Relaxed structures from a DFT study of interstitial O near the interface of amorphous Al2O3 on amorphous InGaZnO4

They can include metastable forms and reference structures, such as a clean host or a free molecule. Learned potentials proposed many of the starting structures, and made any amorphous part.

A periodic cell (Al52Ga20In20O159Zn20), relaxed in HSE06:
271
Lattice="11 0 0 0 11 0 0 0 25.6374" pbc="T T T"
O 7.576 9.441 0.239
O 0.268 9.901 0.234
Ga 8.308 3.752 0.295
In 2.583 3.935 0.468
Zn 6.89 0.205 0.618
Zn 3.531 0.537 0.662
O 5.696 7.186 0.671
Ga 5.676 5.282 1.042
In 9.42 9.061 1.044
O 5.81 3.188 1.148
O 8.965 5.326 1.091
In 10.941 6.126 1.099
In 3.553 7.495 1.083
O 1.381 7.701 1.099
O 3.828 5.379 1.27
O 3.038 2.199 1.63
O 9.116 2.673 1.566
Zn 0.023 2.885 1.625
O 3.353 9.8 1.571
O 0.401 0.95 1.729
Zn 1.48 9.629 1.815
O 0.91 4.507 2.179
O 5.814 0.239 2.315
Ga 5.811 2.071 2.541
O 9.74 7.511 2.495
O 8.863 10.508 2.519
O 6.372 5.497 2.822
Zn 8.5 5.781 2.963
Ga 10.425 0.258 3.109
O 4.253 7.705 3.086
Ga 2.828 2.003 3.432
In 4.299 9.871 3.449
Zn 8.867 2.816 3.467
O 0.498 9.718 3.519
O 7.194 2.011 3.733
O 1.223 6.782 3.753
O 4.602 2.627 3.855
Ga 1.41 4.92 3.935
Ga 10.837 7.959 3.916
Zn 4.998 4.635 3.968
O 2.921 0.325 4.117
In 6.054 7.278 4.104
In 7.396 10.898 4.107
O 1.647 3.027 4.349
O 9.339 4.468 4.281
O 6.052 9.337 4.432
O 10.142 1.444 4.479
Zn 3.002 7.13 4.518
O 3.242 5.161 4.585
O 7.934 6.83 4.828
Zn 1.712 10.102 5.085
O 3.169 8.869 5.307
Ga 5.619 2.368 5.502
O 6.158 4.142 5.516
O 8.728 10.125 5.544
Zn 0.03 3.069 5.599
O 10.584 8.117 5.689
O 0.828 4.948 5.832
O 6.558 0.885 5.873
In 8.211 4.953 5.921
O 5.136 6.755 5.976
In 2.721 4.035 6.36
In 8.585 8.209 6.407
In 9.82 0.581 6.489
O 4.045 2.294 6.55
Zn 0.204 6.545 6.713
O 0.859 10.734 6.742
In 4.599 8.518 6.842
O 9.674 2.649 7.001
Zn 2.596 0.977 7.123
O 1.387 2.579 7.161
Zn 5.597 5.329 7.32
O 9.285 6.335 7.286
O 4.362 10.536 7.389
O 6.833 8.726 7.523
In 6.494 10.904 7.65
O 1.515 7.628 7.68
O 7.408 4.441 7.77
Ga 0.758 9.278 7.936
O 3.951 4.463 7.979
O 8.48 0.482 8.143
In 8.073 2.601 8.511
Ga 4.353 2.683 8.502
O 6.047 1.901 8.64
O 10.062 9.121 8.684
In 0.221 3.045 8.825
Zn 8.552 5.546 8.967
O 4.309 8.429 8.988
O 3.201 1.212 9.069
O 5.874 6.066 9.207
Ga 3.802 10.261 9.177
O 1.955 9.786 9.328
Zn 2.269 7.51 9.445
O 10.845 1.15 9.629
O 9.442 3.864 9.617
In 6.373 8.031 9.601
O 6.538 10.178 9.762
O 1.655 3.927 10.015
Zn 1.549 0.499 10.145
In 9.205 10.98 10.068
O 8.308 7.084 10.195
Ga 9.981 7.964 10.168
O 5.336 10.737 10.322
O 4.515 3.399 10.357
Ga 4.679 5.289 10.356
O 0.45 6.951 10.443
O 7.986 1.663 10.597
Zn 5.996 1.731 10.706
O 3.235 6.48 10.71
Ga 2.825 3.022 11.188
O 9.718 9.421 11.342
In 1.166 5.366 11.622
O 2.116 1.421 11.7
In 9.21 2.916 11.712
O 3.351 9.399 11.906
O 5.433 5.925 11.983
Zn 7.51 6.31 12.003
Ga 4.201 7.585 11.956
O 5.869 8.472 11.963
O 10.956 3.725 12.277
O 5.128 1.43 12.393
O 8.105 4.552 12.405
Zn 4.949 10.466 12.425
O 2.84 4.303 12.47
O 10.076 1.15 12.808
Ga 0.913 1.275 13.079
Ga 9.761 8.95 13.135
O 8.259 7.79 13.212
Zn 4.291 5.022 13.425
Ga 2.248 9.107 13.357
O 3.277 7.319 13.508
O 0.509 8.278 13.466
O 0.605 5.626 13.686
Ga 6.628 8.47 13.742
Ga 5.868 2.192 13.833
O 7.716 2.256 13.848
O 1.494 10.756 13.934
Al 0.08 4.007 14.074
Al 7.803 4.104 14.081
O 6.197 10.227 14.062
O 5.862 4.023 14.153
O 1.038 2.55 14.345
O 9.467 9.968 14.613
Al 0.617 6.99 14.707
In 9.255 1.105 14.801
O 9.467 3.804 14.85
O 7.535 5.604 15.057
O 3.071 9.216 15.115
O 5.724 7.594 15.195
Al 3.647 7.501 15.334
O 4.104 5.698 15.382
O 5.296 1.487 15.462
Al 5.841 5.559 15.718
O 10.173 7.255 15.663
Al 1.921 10.44 15.669
Al 6.159 10.945 15.676
O 1.967 6.784 15.776
O 3.065 3.408 15.883
Al 1.404 2.523 16.106
O 0.668 4.27 16.132
Al 2.444 5.057 16.116
Al 9.8 8.999 16.072
O 7.797 0.333 16.225
Al 8.603 6.527 16.15
O 2.237 0.995 16.336
O 8.159 8.29 16.393
O 0.445 9.672 16.394
O 10.526 1.878 16.463
Al 4.561 2.768 16.506
Al 9.833 3.581 16.678
O 5.733 4.085 16.831
O 5.508 9.749 16.783
Al 6.46 8.187 16.905
O 8.946 5.136 17.228
O 8.075 2.816 17.251
O 6.701 6.362 17.328
O 3.969 7.668 17.304
Al 7.283 4.333 17.633
O 2.714 10.155 17.717
Al 7.877 1.161 17.783
O 2.514 5.215 17.885
Al 4.184 9.314 17.854
O 4.255 1.931 17.997
O 1.524 2.572 18.082
Al 0.97 9.575 18.098
Al 2.605 1.039 18.178
Al 2.73 6.883 18.336
O 10.316 3.51 18.515
Al 1.138 4.304 18.642
O 1.363 7.941 18.577
O 10.184 9.093 18.584
O 6.464 0.533 18.655
Al 10.873 1.79 18.652
O 6.675 8.47 18.702
O 0.853 0.202 18.842
O 9.308 0.814 18.754
O 0.11 5.745 18.921
Al 7.187 6.777 19.135
Al 9.448 5.047 19.212
O 7.455 4.738 19.344
O 8.926 6.835 19.32
Al 10.682 7.437 19.286
Al 5.097 1.496 19.508
O 4.531 9.349 19.641
Al 9.473 10.307 19.657
Al 6.362 9.956 19.784
O 3.303 0.866 19.93
O 3.457 6.741 19.948
O 1.873 4.236 20.347
O 5.943 6.379 20.351
O 0.435 1.911 20.456
O 5.976 2.795 20.469
O 7.979 10.15 20.49
Al 0.964 0.197 20.724
Al 4.841 7.758 20.732
Al 6.15 4.618 20.788
O 5.562 0.343 20.893
O 9.751 4.707 20.943
O 2.035 9.737 20.856
Al 2.943 5.471 21.05
O 0.08 7.474 21.017
Al 3.727 10.438 20.959
O 10.421 10.387 21.094
Al 1.296 2.993 21.471
O 6.191 8.774 21.453
O 4.369 4.571 21.639
Al 6.596 1.652 21.818
Al 0.043 5.772 21.799
Al 1.644 8.16 21.771
O 3.612 8.243 22.004
O 1.814 6.277 22.141
Al 7.584 9.608 22.121
O 8.257 2.336 22.252
O 7.178 4.844 22.307
Al 8.865 4.19 22.389
O 0.99 0.463 22.536
O 2.682 2.45 22.504
O 0.426 3.968 22.624
O 3.849 10.917 22.758
Al 4.14 3.355 22.903
Al 10.599 10.237 22.871
O 6.99 0.093 23.001
O 9.047 9.068 22.982
O 5.6 2.376 23.123
O 9.778 5.926 23.087
Al 2.458 0.847 23.303
O 0.756 8.854 23.272
O 5.033 6.447 23.625
Al 4.146 7.912 23.631
Al 6.577 5.751 23.709
Al 9.275 7.455 23.745
Al 5.343 10.821 23.71
Al 8.694 1.712 23.866
O 9.986 0.521 24.183
O 9.309 3.531 24.2
O 7.581 7.152 24.192
O 5.37 9.121 24.241
Al 0.098 3.906 24.314
O 4.06 3.466 24.668
O 2.832 8.046 24.763
O 2.132 0.519 24.958
Al 5.706 2.622 25.008
Al 1.046 8.394 25
O 6.695 4.603 25.102
O 5.182 0.791 25.205
O 7.492 1.939 25.169
O 1 5.109 25.198
O 10.265 7.658 25.207
Al 6.55 8.2 25.195
O 0.58 2.556 25.328
Al 0.429 0.731 25.497

A periodic cell (Al52Ga20In20O159Zn20), relaxed in HSE06:
271
Lattice="11 0 0 0 11 0 0 0 25.6374" pbc="T T T"
O 7.576 9.462 0.215
O 0.265 9.903 0.212
Ga 8.304 3.762 0.296
In 2.582 3.956 0.477
Zn 6.925 0.233 0.645
O 5.686 7.195 0.634
Zn 3.545 0.551 0.666
In 9.408 9.07 1.039
Ga 5.684 5.312 1.061
O 8.967 5.337 1.079
In 10.945 6.129 1.149
In 3.567 7.515 1.073
O 1.382 7.707 1.114
O 5.833 3.229 1.16
O 3.832 5.396 1.282
O 3.058 2.219 1.626
O 9.094 2.688 1.591
Zn 0.004 2.885 1.606
O 3.345 9.81 1.574
O 0.396 0.952 1.708
Zn 1.465 9.651 1.803
O 0.919 4.479 2.184
O 5.825 0.296 2.315
O 8.808 10.575 2.448
O 9.67 7.538 2.519
Ga 5.821 2.117 2.556
O 6.369 5.573 2.847
Zn 8.431 5.819 2.937
Ga 10.373 0.288 3.065
O 4.275 7.701 3.081
Ga 2.856 2.029 3.425
Zn 8.869 2.868 3.497
O 0.42 9.727 3.475
In 4.271 9.876 3.457
O 1.092 6.719 3.721
O 7.176 2.071 3.8
O 4.61 2.67 3.87
Ga 10.774 7.979 3.94
Zn 4.992 4.678 3.959
Ga 1.365 4.873 3.968
O 2.919 0.353 4.106
In 7.377 10.917 4.094
O 9.316 4.558 4.243
Zn 2.898 7.122 4.323
In 5.996 7.334 4.294
O 1.651 3.006 4.356
O 6.034 9.389 4.381
O 10.124 1.465 4.453
O 3.22 5.176 4.581
O 7.886 6.888 4.971
Zn 1.621 10.206 5.018
O 2.979 8.854 5.154
O 8.758 10.072 5.439
Ga 5.706 2.416 5.495
O 6.166 4.224 5.517
Zn 0.161 2.947 5.673
O 10.638 8.112 5.737
O 6.574 0.883 5.911
O 0.87 4.904 5.893
In 8.265 5.001 5.936
O 5.018 6.869 6.125
In 9.765 0.545 6.435
In 2.799 4.043 6.395
In 8.656 8.228 6.506
O 4.153 2.34 6.59
Zn 0.291 6.537 6.726
O 0.783 10.74 6.684
O 9.753 2.606 7.014
In 3.844 8.329 6.983
Zn 2.771 0.93 7.173
O 1.517 2.524 7.196
Zn 5.643 5.397 7.324
O 9.392 6.314 7.346
O 4.178 10.412 7.367
O 1.723 7.687 7.623
In 6.385 10.818 7.636
O 7.049 8.796 7.696
O 7.444 4.431 7.757
Ga 0.789 9.304 7.867
O 4.016 4.511 8.026
O 8.457 0.427 8.102
In 8.116 2.56 8.474
O 6.113 1.905 8.641
Ga 4.441 2.72 8.556
O 10.111 9.065 8.655
In 0.258 3.016 8.816
Zn 8.558 5.521 8.985
O 3.375 1.206 9.145
O 4.215 8.349 9.076
O 5.938 6.121 9.225
O 1.94 9.809 9.237
Ga 3.942 10.249 9.308
In 6.324 8.143 9.539
O 10.981 1.114 9.59
O 9.44 3.805 9.614
Zn 2.232 7.707 9.647
O 5.885 10.358 9.742
In 9.391 10.904 9.927
O 1.673 3.945 9.986
Zn 1.697 0.496 10.166
O 8.305 7.075 10.211
Ga 9.973 7.922 10.16
Ga 4.679 5.288 10.253
O 4.529 3.44 10.368
O 0.476 6.963 10.438
Zn 6.194 1.261 10.521
O 8.138 1.487 10.565
O 3.203 6.381 10.721
Ga 2.862 3.056 11.153
O 9.731 9.385 11.327
O 3.549 10.231 11.283
In 1.209 5.353 11.593
O 2.915 9.001 11.643
O 2.104 1.511 11.716
In 9.194 2.837 11.707
Zn 7.526 6.25 11.948
O 5.452 5.893 11.972
Ga 4.214 7.373 11.996
O 5.711 8.517 12.085
O 5.368 1.302 12.235
O 10.931 3.731 12.193
O 8.14 4.517 12.413
Zn 5.22 10.414 12.392
O 2.837 4.275 12.507
O 10.14 1.147 12.859
Ga 0.965 1.298 13.108
Ga 9.726 8.923 13.12
O 8.222 7.762 13.179
Zn 4.359 4.843 13.429
Ga 2.166 9.027 13.414
O 3.242 7.358 13.525
O 0.456 8.226 13.509
Ga 5.981 2.081 13.737
O 0.622 5.583 13.695
Ga 6.631 8.42 13.809
O 7.819 2.222 13.853
Al 0.016 3.982 13.944
O 1.557 10.744 13.915
O 5.9 3.883 14.064
Al 7.801 4.088 14.089
O 6.296 10.2 14.112
O 1.021 2.61 14.368
O 9.472 9.921 14.615
Al 0.594 6.926 14.739
In 9.308 1.05 14.828
O 9.493 3.881 14.87
O 7.482 5.596 15.06
O 3.085 9.208 15.115
O 5.709 7.599 15.249
O 5.333 1.461 15.393
O 4.13 5.688 15.352
Al 3.645 7.491 15.351
O 10.169 7.214 15.703
Al 1.953 10.44 15.684
Al 6.2 10.941 15.708
Al 5.835 5.652 15.825
O 1.974 6.76 15.777
O 3.08 3.402 15.872
Al 1.399 2.536 16.13
Al 2.485 5.049 16.138
Al 9.812 8.972 16.09
Al 8.59 6.496 16.151
O 7.838 0.298 16.258
O 2.242 1.008 16.317
O 10.531 1.879 16.442
Al 4.596 2.75 16.447
O 0.708 4.268 16.376
O 8.155 8.268 16.375
O 0.458 9.669 16.38
Al 9.848 3.577 16.693
O 5.746 4.091 16.807
O 5.516 9.757 16.805
Al 6.482 8.215 16.948
O 8.075 2.786 17.249
O 8.914 5.114 17.236
O 3.969 7.673 17.308
O 6.68 6.387 17.357
Al 7.283 4.285 17.651
O 2.717 10.16 17.686
Al 7.907 1.142 17.805
O 4.294 1.91 17.948
O 2.594 5.223 17.901
Al 4.184 9.319 17.866
O 1.536 2.54 18.112
Al 0.972 9.577 18.093
Al 2.628 1.043 18.167
Al 2.744 6.89 18.357
O 10.295 3.484 18.537
Al 1.127 4.32 18.518
O 1.373 7.948 18.57
O 10.176 9.082 18.553
O 6.486 0.524 18.662
Al 10.893 1.788 18.713
O 6.711 8.481 18.725
O 9.333 0.804 18.776
O 0.861 0.186 18.86
O 0.097 5.749 18.852
Al 9.455 5.039 19.216
Al 7.193 6.772 19.157
O 7.445 4.734 19.349
O 8.929 6.827 19.328
Al 10.687 7.425 19.268
Al 5.112 1.491 19.49
O 4.543 9.347 19.642
Al 9.484 10.287 19.663
Al 6.375 9.957 19.805
O 3.339 0.862 19.9
O 3.458 6.762 19.969
O 1.838 4.266 20.309
O 5.941 6.383 20.36
O 0.441 1.892 20.491
O 5.977 2.793 20.459
O 7.993 10.155 20.506
Al 0.967 0.178 20.745
Al 6.139 4.616 20.793
Al 4.845 7.761 20.756
O 5.572 0.344 20.893
O 9.762 4.71 20.945
O 2.055 9.74 20.855
Al 2.932 5.466 21.033
O 0.105 7.457 20.992
Al 3.744 10.445 20.964
O 10.435 10.351 21.097
Al 1.3 3.025 21.449
O 6.2 8.78 21.459
O 4.358 4.562 21.622
Al 6.595 1.659 21.818
Al 0.06 5.771 21.806
Al 1.657 8.157 21.77
O 3.617 8.272 22.012
O 1.831 6.281 22.149
Al 7.588 9.617 22.138
O 8.255 2.346 22.246
O 7.176 4.852 22.303
Al 8.862 4.202 22.388
O 2.676 2.454 22.487
O 0.996 0.429 22.555
O 0.448 3.99 22.627
O 3.859 10.941 22.76
Al 4.132 3.359 22.902
Al 10.599 10.221 22.882
O 6.992 0.105 23.007
O 9.05 9.069 22.994
O 5.6 2.391 23.121
O 9.785 5.935 23.084
Al 2.459 0.857 23.305
O 0.748 8.825 23.27
O 5.03 6.457 23.584
Al 4.144 7.921 23.635
Al 6.572 5.762 23.705
Al 5.347 10.842 23.725
Al 9.279 7.455 23.758
Al 8.696 1.726 23.861
O 9.981 0.527 24.176
O 9.311 3.545 24.19
O 7.579 7.161 24.184
O 5.363 9.136 24.239
Al 0.098 3.929 24.314
O 4.055 3.478 24.667
O 2.828 8.047 24.765
O 2.142 0.538 24.963
Al 5.71 2.649 25.012
Al 1.039 8.381 25.005
O 6.689 4.617 25.095
O 5.194 0.816 25.215
O 7.499 1.964 25.169
O 0.993 5.125 25.218
O 10.26 7.653 25.225
Al 6.553 8.219 25.183
O 0.569 2.565 25.315
Al 0.43 0.738 25.479

A periodic cell (Al52Ga20In20O159Zn20, charge -1, net moment 1 μB), relaxed in HSE06:
271
Lattice="11 0 0 0 11 0 0 0 25.6374" pbc="T T T"
O 7.569 9.423 0.224
O 0.274 9.882 0.198
Ga 8.308 3.753 0.285
In 2.568 3.919 0.456
Zn 6.899 0.191 0.637
Zn 3.539 0.541 0.689
O 5.691 7.154 0.663
In 9.419 9.042 1.023
Ga 5.655 5.248 1.054
O 8.939 5.333 1.083
In 10.926 6.109 1.105
In 3.541 7.476 1.087
O 1.37 7.685 1.088
O 5.785 3.17 1.152
O 3.808 5.366 1.241
O 9.136 2.674 1.532
O 3.012 2.204 1.646
Zn 0.04 2.863 1.614
O 3.355 9.781 1.554
O 0.396 0.927 1.688
Zn 1.482 9.625 1.791
O 0.918 4.492 2.17
O 5.787 0.233 2.304
O 9.745 7.503 2.487
O 8.844 10.5 2.459
Ga 5.817 2.064 2.561
O 6.347 5.453 2.827
Zn 8.492 5.785 2.976
Ga 10.41 0.227 3.058
O 4.232 7.683 3.08
Zn 8.885 2.818 3.439
In 4.278 9.85 3.447
Ga 2.812 2.015 3.454
O 0.497 9.711 3.491
O 7.238 1.97 3.692
O 1.256 6.792 3.725
O 4.601 2.59 3.877
Ga 1.435 4.933 3.915
Ga 10.859 7.952 3.896
Zn 5.022 4.59 4.03
O 2.888 0.314 4.07
In 6.032 7.239 4.095
In 7.364 10.878 4.084
O 9.378 4.481 4.224
O 10.184 1.448 4.389
O 1.637 3.043 4.389
O 6.053 9.295 4.37
O 3.253 5.146 4.577
Zn 3.024 7.121 4.559
O 7.903 6.757 4.815
Zn 1.7 10.119 5.083
O 3.169 8.892 5.299
O 8.738 10.121 5.468
Ga 5.533 2.306 5.577
Zn 10.946 3.209 5.589
O 6.156 4.056 5.562
O 10.572 8.133 5.66
O 6.466 0.804 5.849
O 0.843 5.021 5.812
In 8.252 4.81 5.942
O 5.069 6.757 5.958
In 9.752 0.688 6.341
In 8.549 8.184 6.326
In 2.667 4.058 6.374
O 3.91 2.287 6.548
O 9.331 2.831 6.648
Zn 0.199 6.594 6.724
O 0.819 10.789 6.721
In 4.625 8.562 6.836
Zn 2.413 1.06 7.17
O 1.185 2.665 7.2
O 9.293 6.335 7.241
Zn 5.59 5.389 7.337
O 6.795 8.721 7.422
O 4.394 10.571 7.399
O 1.502 7.689 7.684
In 6.526 10.91 7.72
O 7.359 4.541 7.827
Ga 0.734 9.335 7.936
O 8.547 0.624 8.023
O 3.944 4.48 7.956
O 6.032 1.94 8.549
Ga 4.325 2.705 8.503
In 8.056 2.672 8.454
O 10.06 9.152 8.711
Zn 8.58 5.611 8.942
O 3.096 1.311 9.044
In 0.307 3.066 9.03
O 4.3 8.47 8.993
O 5.855 6.177 9.217
Ga 3.803 10.325 9.156
O 1.949 9.847 9.312
Zn 2.332 7.582 9.43
O 9.473 3.885 9.541
In 6.402 8.136 9.624
O 7.075 10.097 9.712
O 10.783 1.181 9.77
In 9.094 10.916 9.974
O 1.794 3.965 10.062
Zn 1.501 0.484 10.221
O 8.366 7.081 10.221
Ga 10.025 7.989 10.202
O 5.143 10.879 10.341
O 4.571 3.43 10.35
Ga 4.724 5.324 10.366
O 7.963 1.715 10.538
O 0.511 6.986 10.453
Zn 5.998 1.677 10.67
O 3.246 6.494 10.728
Ga 2.931 3.007 11.244
O 9.818 9.453 11.367
In 1.289 5.426 11.622
O 2.126 1.439 11.741
In 9.209 2.895 11.655
O 3.301 9.384 11.946
O 5.476 5.951 11.99
Zn 7.549 6.307 11.985
Ga 4.199 7.621 11.962
O 5.845 8.521 11.953
O 10.963 3.773 12.139
Zn 4.933 10.514 12.338
O 5.113 1.511 12.41
O 8.151 4.546 12.413
O 2.889 4.298 12.516
O 10.104 1.257 12.891
Ga 0.945 1.305 13.142
Ga 9.769 8.944 13.128
O 8.249 7.807 13.198
Zn 4.311 5.105 13.437
Ga 2.223 9.105 13.391
O 3.316 7.269 13.525
O 0.514 8.252 13.512
O 0.642 5.593 13.71
Ga 6.615 8.499 13.717
Ga 5.868 2.239 13.852
O 7.716 2.285 13.909
Al 0.03 3.988 13.896
O 6.189 10.257 14.04
O 1.476 10.767 13.978
Al 7.849 4.12 14.091
O 5.881 4.077 14.189
O 1.063 2.654 14.363
O 9.476 9.961 14.608
Al 0.62 6.953 14.74
In 9.247 1.097 14.829
O 9.532 3.857 14.851
O 7.568 5.608 15.067
O 3.049 9.193 15.128
O 5.73 7.614 15.181
Al 3.672 7.491 15.346
O 4.131 5.695 15.432
O 5.3 1.498 15.472
Al 5.868 5.492 15.7
O 10.175 7.231 15.69
Al 1.918 10.429 15.708
Al 6.156 10.949 15.659
O 1.982 6.759 15.796
O 3.069 3.4 15.922
Al 1.396 2.53 16.142
Al 9.801 8.984 16.059
O 7.794 0.307 16.232
Al 2.494 5.056 16.168
Al 8.597 6.519 16.195
O 2.232 0.996 16.345
O 10.535 1.877 16.429
O 0.712 4.263 16.443
O 8.166 8.29 16.407
O 0.433 9.663 16.419
Al 4.561 2.748 16.536
Al 9.866 3.576 16.695
O 5.506 9.758 16.775
O 5.745 4.056 16.857
Al 6.454 8.182 16.889
O 8.085 2.783 17.239
O 8.944 5.107 17.246
O 6.72 6.356 17.318
O 3.988 7.678 17.313
Al 7.298 4.29 17.647
O 2.708 10.144 17.714
Al 7.883 1.135 17.789
O 2.598 5.22 17.93
Al 4.194 9.323 17.859
O 4.252 1.899 18.017
O 1.521 2.52 18.14
Al 0.961 9.554 18.122
Al 2.598 1.019 18.201
Al 2.759 6.891 18.353
Al 1.117 4.31 18.508
O 10.282 3.466 18.552
O 1.372 7.922 18.584
O 10.19 9.067 18.616
O 6.47 0.515 18.667
Al 10.879 1.778 18.727
O 6.671 8.461 18.694
O 9.316 0.788 18.761
O 0.848 0.173 18.878
O 0.091 5.732 18.884
Al 7.182 6.766 19.124
Al 9.447 5.021 19.221
O 8.917 6.813 19.327
Al 10.68 7.408 19.286
O 7.451 4.708 19.351
Al 5.095 1.465 19.526
O 4.536 9.338 19.645
Al 9.48 10.287 19.674
Al 6.368 9.938 19.789
O 3.306 0.828 19.95
O 3.464 6.754 19.972
O 1.841 4.246 20.31
O 5.944 6.362 20.343
O 0.423 1.875 20.509
O 5.972 2.772 20.473
O 7.982 10.132 20.498
Al 4.851 7.742 20.743
Al 0.966 0.165 20.757
Al 6.145 4.599 20.781
O 5.572 0.319 20.905
O 2.028 9.703 20.857
O 9.751 4.688 20.951
Al 2.933 5.448 21.021
O 0.085 7.435 21.013
Al 3.723 10.393 20.981
O 10.416 10.366 21.117
Al 1.305 3.007 21.445
O 6.203 8.75 21.454
O 4.359 4.547 21.618
Al 6.593 1.633 21.824
Al 0.056 5.742 21.803
Al 1.645 8.13 21.77
O 3.627 8.267 22.007
O 1.833 6.264 22.142
Al 7.585 9.593 22.13
O 8.251 2.318 22.251
O 7.169 4.827 22.304
Al 8.853 4.176 22.387
O 2.679 2.434 22.484
O 1.006 0.405 22.567
O 0.451 3.972 22.62
O 3.856 10.908 22.768
Al 4.136 3.339 22.893
Al 10.598 10.205 22.89
O 6.99 0.075 23.012
O 9.042 9.045 22.991
O 5.597 2.365 23.122
O 9.78 5.904 23.087
Al 2.469 0.842 23.311
O 0.746 8.807 23.267
O 5.023 6.427 23.595
Al 4.144 7.896 23.631
Al 6.564 5.729 23.709
Al 9.267 7.428 23.745
Al 5.344 10.803 23.727
Al 8.688 1.697 23.868
O 9.98 0.507 24.179
O 9.307 3.519 24.185
O 7.572 7.125 24.189
O 5.368 9.099 24.243
Al 0.094 3.903 24.303
O 4.048 3.446 24.657
O 2.829 8.021 24.757
O 2.152 0.524 24.968
Al 5.702 2.609 25.01
Al 1.043 8.362 24.994
O 6.679 4.574 25.095
O 5.183 0.78 25.21
O 7.488 1.928 25.169
O 0.983 5.107 25.195
O 10.254 7.635 25.204
Al 6.546 8.175 25.199
O 0.59 2.549 25.302
Al 0.437 0.719 25.475
